Relaxed structures: Sr2BiSbO2S3

The Bi and Sb atoms of Sr2BiSbO2S3 were arranged in different patterns on the sites that they share. All patterns used one cell of 18 atoms with 4 of these sites, and the atoms and the lattice relaxed.

Sr2BiSbO2S3 (P1), relaxed in r2SCAN (VASP):
18
Lattice="-6.5364 1.9717 -0.0526 -0.0007 7.8842 -0.001 -1.1162 -1.9699 -7.8497" pbc="T T T"
S -1.116 1.974 -7.803
S -1.117 5.916 -7.804
Sb -5.914 1.97 -6.774
Sb -5.914 5.912 -6.775
S -4.445 0.004 -5.645
S -4.445 3.946 -5.646
O -7.063 1.972 -5.205
O -7.064 5.915 -5.205
Sr -1.97 1.972 -4.775
Sr -1.97 5.914 -4.775
Sr -5.662 1.972 -3.08
Sr -5.662 5.914 -3.081
O -0.533 1.971 -2.727
O -0.533 5.913 -2.727
S -3.242 3.943 -2.385
S -3.243 7.885 -2.385
Bi -1.784 1.97 -1.067
Bi -1.784 5.912 -1.068

Sr2BiSbO2S3 (started in P1), relaxed in PBEsol (Quantum ESPRESSO) (doubtful: it relaxed to a cell whose proportions differ from the given one's by over 8%):
{"group": "Cm", "cell": {"a": 12.945, "b": 3.912, "c": 9.339, "beta": 124.38}, "sites": [["Bi", "2a", 0.1913, 0.5, 0.1289], ["O", "2a", 0.185, 0.5, 0.3488], ["O", "2a", 0.3121, 0, 0.6547], ["S", "2a", 0.135, 0.5, 0.7203], ["S", "2a", 0.3741, 0, 0.2969], ["S", "2a", 0.497, 0.5, 0.9944], ["Sb", "2a", 0.3095, 0, 0.8627], ["Sr", "2a", 0.0948, 0, 0.3874], ["Sr", "2a", 0.401, 0.5, 0.6059]]}

Sr2BiSbO2S3 (P-1), P-1 order with 80% unlike pairs, relaxed in PBEsol (Quantum ESPRESSO) (doubtful: it relaxed to a cell whose proportions differ from the given one's by over 8%):
{"group": "P-1", "cell": {"a": 6.755, "b": 7.831, "c": 8.043, "alpha": 104.06, "beta": 94.14, "gamma": 106.66}, "sites": [["Bi", "2i", 0.2496, 0.221, 0.6285], ["O", "2i", 0.4708, 0.8314, 0.844], ["O", "2i", 0.4773, 0.3295, 0.8505], ["S", "1f", 0.5, 0, 0.5], ["S", "1h", 0.5, 0.5, 0.5], ["S", "2i", 0.0431, 0.9509, 0.7833], ["S", "2i", 0.0544, 0.4698, 0.7929], ["Sb", "2i", 0.2527, 0.7223, 0.6386], ["Sr", "2i", 0.3011, 0.8518, 0.1098], ["Sr", "2i", 0.3057, 0.3558, 0.1098]]}

Sr2BiSbO2S3 (P-1), P-1 order with 80% unlike pairs, relaxed in HSE06 (VASP):
{"group": "P-1", "cell": {"a": 6.816, "b": 7.875, "c": 8.174, "alpha": 104.06, "beta": 93.58, "gamma": 106.45}, "sites": [["Bi", "2i", 0.2576, 0.224, 0.6334], ["O", "2i", 0.4685, 0.8305, 0.8422], ["O", "2i", 0.476, 0.3289, 0.8476], ["S", "1f", 0.5, 0, 0.5], ["S", "1h", 0.5, 0.5, 0.5], ["S", "2i", 0.0523, 0.9552, 0.788], ["S", "2i", 0.0636, 0.4758, 0.7971], ["Sb", "2i", 0.2517, 0.724, 0.6466], ["Sr", "2i", 0.301, 0.8533, 0.1121], ["Sr", "2i", 0.3052, 0.3554, 0.1113]]}

Sr2BiSbO2S3 (P-1), P-1 order with 60% unlike pairs, relaxed in r2SCAN (VASP):
{"group": "P-1", "cell": {"a": 6.835, "b": 7.918, "c": 8.21, "alpha": 103.95, "beta": 94.26, "gamma": 106.87}, "sites": [["Bi", "2i", 0.2611, 0.9695, 0.6254], ["O", "2i", 0.4676, 0.5769, 0.8448], ["O", "2i", 0.4758, 0.082, 0.8476], ["S", "2i", 0.0507, 0.2201, 0.7866], ["S", "2i", 0.0594, 0.704, 0.8006], ["S", "2i", 0.4949, 0.2432, 0.4971], ["Sb", "2i", 0.241, 0.4764, 0.6546], ["Sr", "2i", 0.3017, 0.6038, 0.1145], ["Sr", "2i", 0.3067, 0.1033, 0.1072]]}

Sr2BiSbO2S3 (P-1), P-1 order with 60% unlike pairs, relaxed in PBEsol (Quantum ESPRESSO) (doubtful: it relaxed to a cell whose proportions differ from the given one's by over 8%):
{"group": "P-1", "cell": {"a": 6.766, "b": 7.829, "c": 8.049, "alpha": 104.1, "beta": 94.12, "gamma": 106.9}, "sites": [["Bi", "2i", 0.2519, 0.9663, 0.6246], ["O", "2i", 0.4699, 0.5773, 0.8458], ["O", "2i", 0.4778, 0.083, 0.8488], ["S", "2i", 0.0442, 0.2126, 0.7811], ["S", "2i", 0.0533, 0.7051, 0.7951], ["S", "2i", 0.4957, 0.2519, 0.4978], ["Sb", "2i", 0.2496, 0.4751, 0.6425], ["Sr", "2i", 0.3021, 0.6039, 0.1124], ["Sr", "2i", 0.3056, 0.1022, 0.1071]]}

Sr2BiSbO2S3 (P-1), P-1 order with 60% unlike pairs, relaxed in HSE06 (VASP):
{"group": "P-1", "cell": {"a": 6.842, "b": 7.933, "c": 8.226, "alpha": 103.94, "beta": 94.11, "gamma": 106.86}, "sites": [["Bi", "2i", 0.2651, 0.9708, 0.6246], ["O", "2i", 0.4673, 0.5768, 0.8447], ["O", "2i", 0.4747, 0.0815, 0.8468], ["S", "2i", 0.0512, 0.2224, 0.7852], ["S", "2i", 0.0608, 0.7019, 0.802], ["S", "2i", 0.4938, 0.2383, 0.497], ["Sb", "2i", 0.2371, 0.4768, 0.6588], ["Sr", "2i", 0.3031, 0.6044, 0.1155], ["Sr", "2i", 0.3103, 0.1045, 0.108]]}
